Relaxed point defects in PbTeO3 (C2/c)

Each is one defect in a periodic cell, named by the atoms that it adds and removes. Nearby atoms may have rearranged, and its site needn't be the most stable one. Unless it was free, the lattice is the bulk crystal's, which may come from another functional.

One interstitial Pb atom (O72Pb25Te24, charge +2), loosely relaxed in r2SCAN:
121
Lattice="0 9.3868 0 13.3687 2.3467 -0.052 5.3447 0 -17.4135" pbc="T T T"
Pb 6.988 5.906 -16.752
O 17.786 2.871 -16.652
Pb 6.79 0.768 -16.601
O 18.103 8.365 -16.551
O 15.424 8.048 -16.278
Pb 14.501 6.024 -16.241
O 15.009 3.073 -16.061
Pb 13.745 10.543 -15.987
O 11.812 2.562 -15.823
Te 9.985 3.009 -15.778
O 16.606 5.258 -15.623
Te 10.277 8.145 -15.561
O 12.124 7.817 -15.458
O 9.257 1.34 -15.395
O 9.829 6.308 -15.378
Te 16.671 3.396 -15.246
O 7.235 4.095 -15.194
O 7.059 8.292 -15.224
Te 16.908 8.239 -15.106
O 16.579 10.04 -14.725
Pb 11.87 5.366 -14.555
O 6.129 1.628 -14.317
O 10.061 3.721 -14.019
Te 6.01 3.451 -13.932
O 14.171 6.252 -13.815
O 5.906 6.291 -13.686
Te 6.002 8.154 -13.657
O 10.165 8.564 -13.737
O 13.921 10.514 -13.695
Pb 8.607 5.557 -13.191
Pb 8.841 0.953 -12.965
Pb 12.446 8.321 -12.629
Pb 12.597 2.969 -12.543
O 7.277 3.545 -12.523
O 7.479 8.296 -12.468
Te 15.376 10.554 -12.458
O 11.264 6.053 -12.384
Te 15.219 5.952 -12.276
O 14.971 4.116 -12.021
O 15.399 8.761 -11.994
O 11.163 10.632 -11.962
O 14.071 11.034 -11.112
Te 4.624 5.788 -11.013
O 13.945 6.518 -11.021
O 4.924 7.647 -11.011
Te 4.641 1.106 -10.928
O 9.255 5.085 -10.77
O 4.883 2.95 -10.692
O 11.829 3.874 -10.487
Te 11.045 5.574 -10.536
O 11.731 8.564 -10.259
O 9.139 9.782 -10.337
Pb 7.289 3.455 -10.206
Pb 7.334 8.096 -10.159
O 6.246 0.697 -10.06
O 6.236 5.446 -10.087
Te 10.924 10.247 -10.11
O 3.486 0.737 -9.498
O 3.534 5.639 -9.476
Pb 14.528 3.323 -9.445
Pb 14.541 8.191 -9.445
O 15.202 6.289 -8.015
O 15.202 10.782 -7.977
Pb 4.221 3.7 -7.889
Pb 4.218 8.194 -7.843
O 12.468 6.325 -7.487
O 12.507 11.066 -7.538
Pb 11.287 3.596 -7.258
Pb 11.229 8.193 -7.215
Te 7.693 1.51 -7.07
Te 7.7 6.128 -7.071
O 6.945 3.222 -6.965
O 7.011 7.865 -6.984
O 9.508 1.941 -6.892
O 9.536 6.477 -6.865
O 13.873 4.102 -6.736
O 4.527 5.569 -6.564
Te 14.057 5.952 -6.553
O 4.611 0.709 -6.535
O 13.712 8.806 -6.508
Te 14.018 10.655 -6.501
O 3.46 3.039 -5.534
O 3.387 7.76 -5.403
O 7.539 1.064 -5.235
Te 3.424 1.202 -5.175
O 7.518 5.706 -5.242
Te 3.423 5.918 -5.076
O 11.339 3.454 -4.973
O 11.263 8.045 -4.934
Pb 6.31 8.498 -4.635
Pb 6.336 3.788 -4.545
Pb 9.748 6.096 -4.22
Pb 9.772 10.85 -4.22
O 4.866 5.827 -3.857
O 4.741 1.114 -3.819
Te 12.738 8.249 -3.772
Te 12.685 3.515 -3.651
O 8.615 3.427 -3.532
O 8.528 8.021 -3.548
O 12.717 10.1 -3.531
O 12.637 5.364 -3.275
O 2.363 6.46 -2.463
Te 2.098 3.623 -2.297
Te 2.014 8.294 -2.342
O 11.569 3.035 -2.238
O 11.717 7.931 -2.214
O 2.253 1.775 -2.046
O 6.657 4.394 -1.934
O 6.508 8.919 -1.942
O 9.074 10.221 -1.854
Te 8.42 3.824 -1.692
O 9.285 5.491 -1.683
Te 8.323 8.515 -1.739
Pb 4.727 1.187 -1.56
Pb 4.851 5.972 -1.593
O 3.704 4.019 -1.422
O 3.544 8.65 -1.305
Pb 12.005 5.973 -1.048
Pb 11.829 10.431 -0.951
O 0.848 8.256 -0.853
O 0.958 4.042 -0.845

One interstitial Pb atom (O72Pb25Te24, charge +1, atomic moments summing to 0.5 μB), loosely relaxed in r2SCAN:
121
Lattice="0 9.3868 0 13.3687 2.3467 -0.052 5.3447 0 -17.4135" pbc="T T T"
Pb 6.957 5.928 -16.7
O 17.749 2.913 -16.633
Pb 6.78 0.868 -16.535
Pb 14.729 6.042 -16.473
O 18.057 8.362 -16.539
O 15.343 8.278 -16.13
O 15.01 3.117 -15.964
Pb 13.831 10.483 -15.936
O 11.749 2.282 -15.7
Te 10.014 2.976 -15.742
Te 10.297 8.155 -15.651
O 9.829 6.33 -15.558
O 9.089 1.379 -15.461
O 12.144 7.788 -15.539
O 16.694 5.251 -15.416
Te 16.692 3.377 -15.157
O 7.185 4.09 -15.221
O 7.039 8.356 -15.212
Te 16.897 8.306 -15.052
Pb 12.113 5.449 -14.924
O 16.731 10.119 -14.643
O 6.158 1.652 -14.252
O 10.062 3.604 -13.96
Te 6.018 3.487 -13.887
O 14.148 6.252 -13.889
O 10.158 8.548 -13.821
O 5.93 6.313 -13.692
Te 6.012 8.171 -13.628
O 13.936 10.5 -13.644
Pb 8.793 5.519 -13.202
Pb 8.844 0.938 -13.004
Pb 12.472 3.028 -12.655
Pb 12.394 8.196 -12.631
O 7.336 3.594 -12.526
Te 15.231 5.926 -12.377
O 7.507 8.304 -12.446
Te 15.34 10.596 -12.366
O 11.21 6.107 -12.232
O 14.99 4.095 -12.095
O 11.159 10.614 -12
O 15.441 8.795 -11.914
O 14.002 6.486 -11.065
Te 4.629 5.792 -10.993
O 14.045 11.046 -11.029
Te 4.649 1.083 -10.935
O 4.918 7.649 -10.913
O 4.899 2.932 -10.771
O 9.218 5.012 -10.756
O 11.818 3.865 -10.515
Te 10.988 5.549 -10.44
O 11.773 8.558 -10.267
O 9.176 9.769 -10.307
Pb 7.317 3.466 -10.214
Pb 7.364 8.105 -10.151
Te 10.966 10.245 -10.145
O 6.217 0.678 -9.995
O 6.229 5.431 -10.049
O 3.463 0.783 -9.508
Pb 14.489 3.377 -9.481
O 3.534 5.586 -9.465
Pb 14.544 8.157 -9.506
O 15.19 6.229 -8.023
O 15.179 10.865 -7.973
Pb 4.211 3.692 -7.913
Pb 4.182 8.252 -7.891
O 12.466 6.317 -7.453
O 12.473 11.048 -7.47
Pb 11.273 3.579 -7.232
Pb 11.264 8.211 -7.214
Te 7.7 1.498 -7.084
Te 7.686 6.146 -7.08
O 6.964 3.214 -6.996
O 6.989 7.879 -6.982
O 9.517 1.923 -6.889
O 9.517 6.513 -6.896
O 13.85 4.098 -6.65
O 4.511 5.555 -6.572
O 4.605 0.722 -6.531
Te 14.064 5.951 -6.535
O 13.754 8.81 -6.531
Te 14.027 10.664 -6.482
O 3.458 3.046 -5.513
O 3.352 7.761 -5.419
O 7.533 1.05 -5.249
Te 3.419 1.208 -5.166
O 7.515 5.717 -5.248
Te 3.403 5.921 -5.094
O 11.309 3.457 -4.952
O 11.273 8.048 -4.933
Pb 6.301 3.802 -4.57
Pb 6.297 8.502 -4.638
Pb 9.746 6.098 -4.233
Pb 9.762 10.811 -4.215
O 4.841 5.844 -3.868
O 4.742 1.114 -3.816
Te 12.675 3.493 -3.652
Te 12.729 8.24 -3.744
O 8.582 3.359 -3.558
O 8.533 8.031 -3.551
O 12.708 10.089 -3.514
O 12.662 5.346 -3.283
O 2.336 6.445 -2.433
Te 2.093 3.635 -2.319
Te 1.991 8.282 -2.33
O 11.56 3.036 -2.23
O 11.697 7.882 -2.205
O 2.25 1.781 -2.102
O 6.614 4.367 -2.032
O 6.501 8.916 -1.948
O 9.06 10.223 -1.854
O 9.241 5.459 -1.788
Te 8.371 3.799 -1.734
Te 8.314 8.518 -1.74
Pb 4.698 1.197 -1.554
Pb 4.832 5.969 -1.59
O 3.716 3.995 -1.461
O 3.538 8.643 -1.319
Pb 12.059 5.928 -1.052
Pb 11.837 10.485 -0.863
O 0.977 4.043 -0.847
O 0.83 8.268 -0.844

One interstitial Te atom (O72Pb24Te25, charge +6), loosely relaxed in r2SCAN:
121
Lattice="0 9.3868 0 13.3687 2.3467 -0.052 5.3447 0 -17.4135" pbc="T T T"
Te 8.124 9.12 -16.946
O 17.69 3.765 -16.723
O 17.92 7.92 -16.608
O 15.284 7.453 -16.509
Pb 6.4 1.96 -16.349
O 9.506 1.304 -16.213
O 11.928 2.817 -16.204
O 15.046 3.127 -16.243
Pb 6.747 5.768 -16.219
Pb 13.824 10.544 -15.989
Te 10.143 3.18 -15.925
Pb 13.86 5.717 -15.865
Te 10.738 7.63 -15.696
O 16.222 9.917 -15.62
O 12.579 7.788 -15.504
O 10.483 5.795 -15.442
Te 16.557 8.105 -15.301
O 6.798 8.463 -15.329
Te 16.576 3.426 -15.201
O 6.735 3.743 -15.123
O 16.225 5.217 -14.827
O 5.789 1.584 -14.011
O 10.107 3.227 -14.046
O 6.028 6.245 -13.988
O 10.242 8.215 -13.99
Te 5.936 8.093 -13.659
O 13.894 10.728 -13.705
O 13.854 6.037 -13.621
Te 5.81 3.362 -13.379
Pb 9.115 5.365 -13.22
Pb 9.071 10.188 -13.198
Pb 12.424 3.208 -12.828
Pb 12.507 7.927 -12.688
O 7.479 8.281 -12.601
O 7.46 3.402 -12.479
Te 15.248 10.521 -12.392
Te 15.215 5.802 -12.335
O 11.219 5.907 -12.202
O 15.193 8.672 -12.147
O 11.256 10.633 -12.147
O 15.028 3.964 -12.009
O 5.048 2.731 -11.284
O 5.089 7.557 -11.138
Te 4.679 0.882 -10.995
Te 4.67 5.734 -11.022
O 14.044 6.354 -10.947
O 14.137 10.902 -10.932
O 9.268 4.869 -10.742
O 9.157 9.82 -10.748
O 11.897 3.775 -10.484
Te 11.038 5.433 -10.387
Pb 7.495 8.117 -10.3
O 11.686 8.522 -10.275
Te 10.956 10.235 -10.33
Pb 7.471 3.376 -10.198
O 6.27 0.602 -10.052
O 6.203 5.274 -10.037
Pb 14.529 3.395 -9.584
Pb 14.469 8.196 -9.592
O 3.578 0.926 -9.482
O 3.51 5.746 -9.542
Pb 4.112 3.754 -8.068
O 15.145 6.294 -8.072
Pb 4.193 8.221 -7.823
O 15.216 10.793 -7.843
O 12.446 6.412 -7.361
Pb 11.398 3.585 -7.271
Pb 11.394 8.38 -7.164
O 12.459 10.941 -7.213
Te 7.687 6.17 -7.013
Te 7.448 1.56 -6.898
O 6.838 7.826 -6.874
O 9.235 2.091 -6.809
O 13.759 4.087 -6.811
O 4.342 5.627 -6.716
O 9.442 6.725 -6.734
Te 14.077 5.918 -6.566
O 6.608 3.232 -6.423
O 4.865 0.672 -6.33
Te 14.114 10.759 -6.325
O 13.905 8.895 -6.094
O 3.319 3.032 -5.85
O 7.447 5.741 -5.15
Te 3.346 5.835 -5.151
O 3.516 7.686 -5.158
O 7.537 10.239 -5.168
Te 3.74 1.425 -5.044
O 11.257 3.57 -4.986
O 11.418 8.377 -4.782
Pb 6.344 8.354 -4.581
Pb 6.452 3.905 -4.405
Pb 9.821 10.771 -4.441
Pb 9.902 6.287 -4.285
O 5.116 2.144 -3.899
O 4.829 5.346 -3.948
O 8.508 3.275 -3.725
Te 12.929 8.274 -3.664
Te 12.451 3.628 -3.529
O 8.587 8.124 -3.529
O 13.346 10.099 -3.198
O 12.375 5.46 -3.149
Te 2.023 8.371 -2.535
O 2.599 6.607 -2.412
O 2.256 1.808 -2.33
O 11.168 2.972 -2.318
O 6.619 4.035 -2.178
Te 1.94 3.609 -2.139
O 11.854 8.13 -2.104
O 9.117 5.466 -1.965
Te 8.543 3.719 -1.86
O 6.717 9.299 -1.906
Pb 4.771 5.86 -1.67
Te 8.415 8.551 -1.698
O 9.425 10.138 -1.725
Pb 5.188 1.629 -1.536
O 3.576 4.009 -1.283
O 3.643 9.024 -1.349
Pb 11.671 10.391 -0.924
Pb 11.636 6.146 -0.821
O 1.235 8.49 -0.758
O 0.856 3.6 -0.564

One interstitial Te atom (O72Pb24Te25, charge +4), loosely relaxed in r2SCAN:
121
Lattice="0 9.3868 0 13.3687 2.3467 -0.052 5.3447 0 -17.4135" pbc="T T T"
Te 12.44 7.213 -17.253
Pb 6.848 5.554 -16.814
O 17.872 3.39 -16.704
O 17.803 7.718 -16.663
Pb 6.831 1.077 -16.546
O 14.014 7.54 -16.333
O 11.447 8.548 -16.241
O 15.205 2.981 -16.039
O 9.584 6.393 -15.904
Pb 13.841 10.473 -15.923
Te 9.558 8.249 -15.768
O 12.224 2.879 -15.67
Te 10.37 3.187 -15.657
Pb 14.07 5.079 -15.538
O 16.428 9.921 -15.444
O 9.696 1.481 -15.307
O 7.095 3.799 -15.3
O 6.829 8.423 -15.244
Te 16.828 3.312 -15.135
Te 16.977 8.197 -15.073
O 16.379 5.136 -15.003
O 6.032 1.549 -14.093
O 5.321 6.345 -14.131
O 10.324 3.798 -13.881
O 9.938 8.325 -13.925
Te 6.055 3.408 -13.787
Te 5.828 8.225 -13.688
O 13.828 10.501 -13.644
O 13.918 5.9 -13.419
Pb 9 5.66 -13.257
Pb 8.944 0.921 -13.018
Pb 12.376 7.96 -13.003
Pb 12.387 3.293 -12.623
O 7.494 3.582 -12.587
O 7.273 7.877 -12.575
Te 15.139 10.454 -12.287
O 11.115 1.356 -12.158
Te 15.393 5.792 -12.236
O 11.182 6.057 -12.216
O 15.469 3.932 -12.046
O 15.041 8.625 -11.887
Te 4.682 1.056 -11.014
O 5.009 2.91 -11.025
O 13.983 11.078 -10.95
Te 4.595 5.742 -10.942
O 4.835 7.601 -10.923
O 9.084 5.321 -10.702
O 14.363 6.028 -10.688
O 11.989 8.471 -10.735
O 9.34 9.462 -10.589
O 11.58 3.915 -10.44
Te 10.904 5.662 -10.39
Te 11.095 10.076 -10.38
Pb 7.406 3.499 -10.278
Pb 7.333 8.011 -10.216
O 6.302 0.665 -10.136
O 6.211 5.394 -10.046
O 3.584 0.929 -9.483
Pb 14.601 3.492 -9.516
Pb 14.52 7.982 -9.473
O 3.513 5.512 -9.428
Pb 4.291 3.539 -7.952
O 15.3 10.895 -7.959
O 15.291 6.133 -7.885
Pb 4.298 8.399 -7.928
O 12.559 11.129 -7.466
O 12.582 6.324 -7.397
Pb 11.395 3.681 -7.313
Pb 11.438 8.263 -7.268
Te 7.796 1.574 -7.16
O 6.969 3.25 -7.105
Te 7.712 6.217 -7.069
O 9.571 2.114 -6.911
O 7.045 7.961 -6.902
O 9.559 6.549 -6.796
O 4.821 5.361 -6.568
O 4.713 0.834 -6.528
O 13.764 8.868 -6.528
Te 14.113 10.718 -6.511
Te 14.154 5.999 -6.4
O 13.884 4.144 -6.344
O 3.804 7.746 -5.526
O 3.5 3.063 -5.424
O 7.591 1.15 -5.32
Te 3.563 5.91 -5.292
O 7.539 5.76 -5.25
Te 3.535 1.22 -5.116
O 11.352 3.663 -4.956
O 11.332 8.11 -5.03
Pb 6.287 3.769 -4.71
Pb 6.482 8.573 -4.654
Pb 9.799 6.082 -4.434
Pb 9.808 1.733 -4.297
O 4.898 1.196 -3.791
Te 12.845 3.59 -3.799
O 4.73 5.629 -3.844
Te 12.722 8.373 -3.787
O 8.771 8.141 -3.611
O 8.582 3.664 -3.419
O 13.016 5.428 -3.398
O 12.517 10.198 -3.433
O 2.303 1.772 -2.392
Te 1.927 3.611 -2.407
O 11.626 7.825 -2.341
O 11.786 3.345 -2.245
Te 2.158 8.29 -2.236
O 2.267 6.429 -1.957
O 6.282 3.848 -1.858
O 9.454 10.271 -1.924
Te 9.31 8.427 -1.848
Pb 4.614 1.544 -1.571
Te 8.131 3.819 -1.596
Pb 4.654 5.758 -1.59
O 3.443 3.896 -1.286
O 8.441 5.661 -1.305
O 3.738 8.715 -1.331
O 7.364 8.473 -1.24
Pb 11.889 5.758 -1.069
Pb 11.959 10.831 -0.979
O 0.797 3.745 -0.88
O 0.959 8.696 -0.845

One interstitial Te atom (O72Pb24Te25, charge +3, atomic moments summing to 0.7 μB), loosely relaxed in r2SCAN:
121
Lattice="0 9.3868 0 13.3687 2.3467 -0.052 5.3447 0 -17.4135" pbc="T T T"
Te 12.43 7.082 -17.309
O 17.889 3.346 -16.643
Pb 6.758 5.591 -16.634
O 17.751 7.558 -16.634
Pb 6.869 1.355 -16.488
O 14.039 7.373 -16.43
O 11.524 8.355 -16.156
O 15.246 2.946 -15.961
Pb 13.906 10.437 -15.948
O 9.419 6.396 -15.815
Te 9.559 8.259 -15.784
O 12.219 2.817 -15.726
Te 10.394 3.229 -15.746
O 9.589 1.565 -15.478
Pb 14.089 5.028 -15.486
O 16.342 9.798 -15.511
O 6.995 3.717 -15.333
Te 16.65 7.985 -15.166
Te 16.883 3.283 -15.05
O 7.231 8.743 -15.133
O 16.399 5.105 -14.93
O 6.373 6.27 -14.208
O 5.851 1.657 -14.064
O 10.325 3.807 -13.956
O 9.955 8.407 -13.95
Te 6.117 8.066 -13.768
Te 5.971 3.515 -13.747
O 13.85 10.445 -13.66
O 13.956 5.992 -13.423
Pb 8.997 5.657 -13.279
Pb 8.893 0.972 -13.064
Pb 12.315 8.01 -12.996
Pb 12.407 3.268 -12.701
O 7.475 3.621 -12.616
O 7.417 8.256 -12.426
Te 15.159 10.454 -12.303
O 11.139 1.373 -12.192
Te 15.412 5.819 -12.231
O 11.227 6.053 -12.208
O 15.43 3.952 -12.071
O 15.088 8.64 -11.845
O 5.005 2.904 -11.136
Te 4.7 1.05 -11.044
O 13.978 11.094 -10.994
Te 4.651 5.796 -10.923
O 4.906 7.644 -10.792
O 14.39 6.03 -10.67
O 11.888 8.504 -10.71
O 9.178 5.22 -10.619
O 11.723 3.893 -10.486
O 9.295 9.693 -10.54
Te 10.992 5.621 -10.392
Te 11.099 10.173 -10.39
Pb 7.452 3.503 -10.299
Pb 7.395 8.154 -10.144
O 6.258 0.732 -10.026
O 6.253 5.386 -10.036
Pb 14.563 3.536 -9.583
O 3.554 0.982 -9.54
Pb 14.553 7.992 -9.465
O 3.536 5.493 -9.443
Pb 4.284 3.502 -7.964
Pb 4.286 8.502 -7.955
O 15.29 10.857 -7.988
O 15.288 6.137 -7.869
O 12.547 11.14 -7.49
O 12.572 6.308 -7.394
Pb 11.383 3.689 -7.283
Pb 11.407 8.23 -7.28
Te 7.791 1.565 -7.148
O 6.959 3.237 -7.096
Te 7.675 6.211 -7.045
O 9.561 2.111 -6.877
O 9.529 6.529 -6.784
O 7.032 7.961 -6.844
O 4.535 0.999 -6.613
O 13.728 8.858 -6.566
O 4.842 5.312 -6.544
Te 14.097 10.701 -6.545
Te 14.147 6.006 -6.382
O 13.867 4.149 -6.33
O 3.924 7.774 -5.532
O 7.556 1.128 -5.319
O 3.345 3.104 -5.318
Te 3.592 5.948 -5.3
O 7.52 5.744 -5.225
Te 3.444 1.252 -5.1
O 11.313 8.077 -5.035
O 11.326 3.606 -4.949
Pb 6.257 3.748 -4.7
Pb 6.471 8.539 -4.595
Pb 9.784 6.065 -4.414
Pb 9.795 1.685 -4.277
O 4.879 1.208 -3.853
Te 12.825 3.578 -3.795
O 4.726 5.641 -3.832
Te 12.684 8.354 -3.773
O 8.782 8.123 -3.609
O 12.965 5.422 -3.45
O 8.548 3.6 -3.437
O 12.472 10.178 -3.44
O 2.28 1.756 -2.467
Te 1.873 3.596 -2.394
O 11.589 7.799 -2.328
Te 2.09 8.275 -2.264
O 11.786 3.343 -2.226
O 2.234 6.409 -2.023
O 6.261 3.803 -1.855
O 9.381 10.263 -1.898
Te 9.27 8.417 -1.83
Pb 4.582 1.514 -1.617
Te 8.11 3.782 -1.611
Pb 4.535 5.769 -1.585
O 8.403 5.638 -1.402
O 3.723 8.679 -1.449
O 3.416 3.845 -1.306
O 7.315 8.398 -1.259
Pb 11.865 5.767 -1.013
O 0.764 3.612 -0.853
Pb 11.992 10.871 -0.903
O 0.959 8.665 -0.821

O in place of one Pb atom (O73Pb23Te24, charge +2), loosely relaxed in r2SCAN:
120
Lattice="0 9.3868 0 13.3687 2.3467 -0.052 5.3447 0 -17.4135" pbc="T T T"
O 17.735 3.201 -16.635
O 17.949 7.787 -16.641
Pb 6.893 5.896 -16.546
Pb 6.921 1.257 -16.416
O 15.204 7.784 -16.251
O 14.996 3.016 -16.113
Pb 13.812 10.415 -16.014
Pb 13.919 5.956 -15.866
Te 10.24 3.105 -15.783
Te 10.389 8.056 -15.768
O 9.802 6.279 -15.737
O 9.268 1.521 -15.557
O 11.958 2.409 -15.582
O 12.245 7.797 -15.595
O 16.651 9.984 -15.412
O 7.186 3.938 -15.262
O 16.303 5.29 -15.261
Te 16.563 3.432 -15.169
Te 16.754 8.129 -15.228
O 7.172 8.665 -15.231
O 6.044 6.375 -14.189
O 6.13 1.693 -14.087
O 10.179 3.671 -13.983
O 10.162 8.415 -13.926
Te 6.082 3.547 -13.795
Te 6.027 8.208 -13.816
O 13.943 10.432 -13.731
O 13.929 6.148 -13.622
Pb 9.041 5.635 -13.335
Pb 8.903 0.894 -13.153
Pb 12.405 3.15 -12.916
Pb 12.389 8.077 -12.837
O 7.469 3.688 -12.526
O 7.406 8.27 -12.511
Te 15.356 5.872 -12.409
Te 15.249 10.508 -12.368
O 15.292 4.012 -12.227
O 11.206 6.072 -12.24
O 11.177 10.67 -12.18
O 15.226 8.711 -11.852
Te 4.716 1.095 -11.084
O 14.018 11.123 -11.101
O 4.966 2.947 -10.988
Te 4.649 5.765 -10.912
O 14.332 6.137 -10.857
O 4.887 7.628 -10.881
O 9.237 5.084 -10.67
O 11.843 3.873 -10.596
O 9.215 9.776 -10.5
Te 11.03 5.553 -10.439
O 11.813 8.589 -10.363
Pb 7.437 3.509 -10.262
Te 11.011 10.274 -10.33
Pb 7.385 8.137 -10.245
O 6.222 0.698 -10.029
O 6.276 5.431 -10.033
Pb 14.476 3.594 -9.757
O 3.47 0.89 -9.685
Pb 14.572 8.041 -9.509
O 3.564 5.549 -9.389
Pb 4.087 8.417 -8.164
O 15.12 10.746 -8.211
O 15.258 6.07 -7.861
Pb 4.231 3.441 -7.788
O 12.476 6.274 -7.371
O 12.456 10.916 -7.383
Pb 11.38 3.493 -7.251
Pb 11.421 8.311 -7.24
O 4.054 0.964 -6.883
Te 7.752 1.331 -6.929
O 9.521 1.867 -6.775
O 6.873 2.97 -6.757
Te 7.433 6.215 -6.836
O 9.199 6.81 -6.812
O 13.819 8.711 -6.638
Te 14.144 10.563 -6.611
O 13.77 4.053 -6.441
Te 14.058 5.908 -6.425
O 4.873 5.307 -6.297
O 6.581 7.856 -6.303
O 3.352 7.695 -5.823
Te 3.404 1.071 -5.133
O 3.546 2.93 -5.128
O 7.568 5.454 -5.131
O 7.65 10.292 -5.064
O 11.255 3.474 -4.966
Te 3.734 6.07 -5.028
O 11.372 8.175 -4.91
Pb 6.335 3.536 -4.47
Pb 9.865 6 -4.426
Pb 6.452 8.509 -4.275
O 5.043 0.714 -4.234
Pb 9.878 10.829 -4.066
O 5.086 6.717 -3.825
Te 12.645 3.575 -3.685
O 8.597 7.934 -3.665
Te 12.741 8.062 -3.64
O 8.565 3.313 -3.456
O 13.144 9.919 -3.448
O 12.58 5.406 -3.312
Te 2.173 3.843 -2.36
Te 1.561 8.211 -2.354
O 2.133 1.833 -2.316
O 11.528 2.988 -2.3
O 2.413 6.556 -2.304
O 11.589 7.912 -2.176
O 6.613 8.415 -2.082
O 9.457 5.559 -1.953
O 3.39 1.017 -1.872
O 6.78 4.671 -1.853
O 8.953 10.074 -1.872
Te 8.512 8.281 -1.788
Te 8.507 3.972 -1.681
O 3.843 4.096 -1.617
Pb 4.997 6.097 -1.46
O 2.927 9.366 -1.065
O 1.059 4.056 -0.881
Pb 11.957 6.002 -0.832
O 0.608 8.092 -0.762
Pb 11.703 10.711 -0.556

O in place of one Pb atom (O73Pb23Te24, charge -2), loosely relaxed in r2SCAN:
120
Lattice="0 9.3868 0 13.3687 2.3467 -0.052 5.3447 0 -17.4135" pbc="T T T"
O 17.721 3.48 -16.726
Pb 6.826 5.708 -16.684
O 17.87 7.755 -16.675
O 15.136 7.775 -16.168
O 15.057 3.173 -16.012
Pb 13.829 5.924 -15.91
Pb 13.913 10.633 -15.946
Te 10.413 3.215 -15.786
Te 10.418 7.877 -15.806
O 12.273 3.118 -15.708
O 10.109 6.024 -15.675
O 10.062 1.393 -15.557
O 16.499 10.045 -15.554
O 8.147 7.63 -15.548
O 12.306 7.692 -15.464
Te 16.713 8.201 -15.258
Te 16.701 3.504 -15.161
O 7.402 8.84 -15.216
O 7.329 3.943 -15.108
O 16.395 5.345 -14.984
O 5.944 6.536 -14.335
O 10.203 3.641 -13.951
O 10.217 8.326 -13.962
Te 6.071 8.319 -13.835
O 6.273 1.628 -13.689
Te 6.156 3.477 -13.723
O 13.935 10.596 -13.661
O 13.874 5.977 -13.618
Pb 9.035 0.953 -13.459
Pb 8.995 5.709 -13.5
Pb 12.395 7.998 -12.941
Pb 12.366 3.298 -12.815
O 7.409 8.184 -12.527
O 7.453 3.864 -12.405
Te 15.333 5.84 -12.429
Te 15.271 10.554 -12.326
O 11.19 1.314 -12.2
O 11.148 6.027 -12.238
O 15.35 3.994 -12.136
O 15.256 8.724 -11.952
Te 4.697 1.121 -10.965
Te 4.667 5.787 -10.936
O 14.256 6.161 -10.909
O 4.848 7.644 -10.868
O 14.11 11.059 -10.95
O 4.957 2.968 -10.847
O 11.656 3.875 -10.52
O 9.174 9.871 -10.482
O 9.18 5.338 -10.391
Te 11.022 5.639 -10.394
O 11.708 8.55 -10.434
Te 10.998 10.274 -10.364
Pb 7.504 3.606 -10.186
Pb 7.472 8.201 -10.234
O 6.217 0.693 -9.954
O 6.206 5.446 -9.91
Pb 14.521 3.531 -9.58
Pb 14.487 8.034 -9.584
O 3.498 0.896 -9.517
O 3.485 5.512 -9.496
O 15.174 6.124 -7.998
O 15.192 11.021 -7.981
Pb 4.193 3.636 -7.916
Pb 4.19 8.373 -7.943
O 12.455 6.351 -7.49
O 12.442 11.066 -7.502
Pb 11.233 8.247 -7.278
Pb 11.202 3.553 -7.21
Te 7.646 1.472 -7.065
Te 7.674 6.189 -7.064
O 6.939 7.909 -6.964
O 9.475 1.851 -6.896
O 6.953 3.205 -6.94
O 9.491 6.609 -6.935
O 13.818 8.817 -6.742
O 13.718 4.127 -6.553
O 4.544 5.485 -6.562
Te 14.017 10.663 -6.557
O 4.576 0.79 -6.541
Te 14.013 5.982 -6.504
O 3.394 7.764 -5.497
O 3.44 3.05 -5.446
O 7.509 5.753 -5.23
O 7.478 10.412 -5.234
Te 3.391 1.208 -5.134
Te 3.384 5.928 -5.145
O 11.223 8.15 -5
O 11.228 3.334 -4.931
Pb 6.28 3.837 -4.59
Pb 6.253 8.491 -4.57
Pb 9.705 10.786 -4.147
Pb 9.76 6.166 -4.046
Te 12.773 3.591 -3.853
O 12.817 5.446 -3.883
O 4.78 5.834 -3.872
O 4.735 1.071 -3.817
Te 12.493 8.243 -3.599
O 8.504 3.363 -3.461
O 8.465 8.068 -3.473
O 12.323 10.067 -3.232
O 2.2 1.797 -2.517
Te 1.936 3.659 -2.496
O 2.268 6.44 -2.533
O 11.285 7.553 -2.349
O 11.895 3.471 -2.191
Te 1.811 8.229 -2.216
O 6.474 4.332 -1.913
O 6.45 8.985 -1.877
O 9.01 10.254 -1.773
O 9.089 5.501 -1.737
Te 8.255 3.83 -1.649
Pb 4.643 5.922 -1.582
Te 8.254 8.553 -1.649
Pb 4.502 1.207 -1.526
O 3.499 3.973 -1.484
O 3.451 8.615 -1.4
O 0.74 3.863 -1.065
Pb 11.871 5.748 -0.745
O 0.747 7.978 -0.692
Pb 11.873 10.948 -0.737
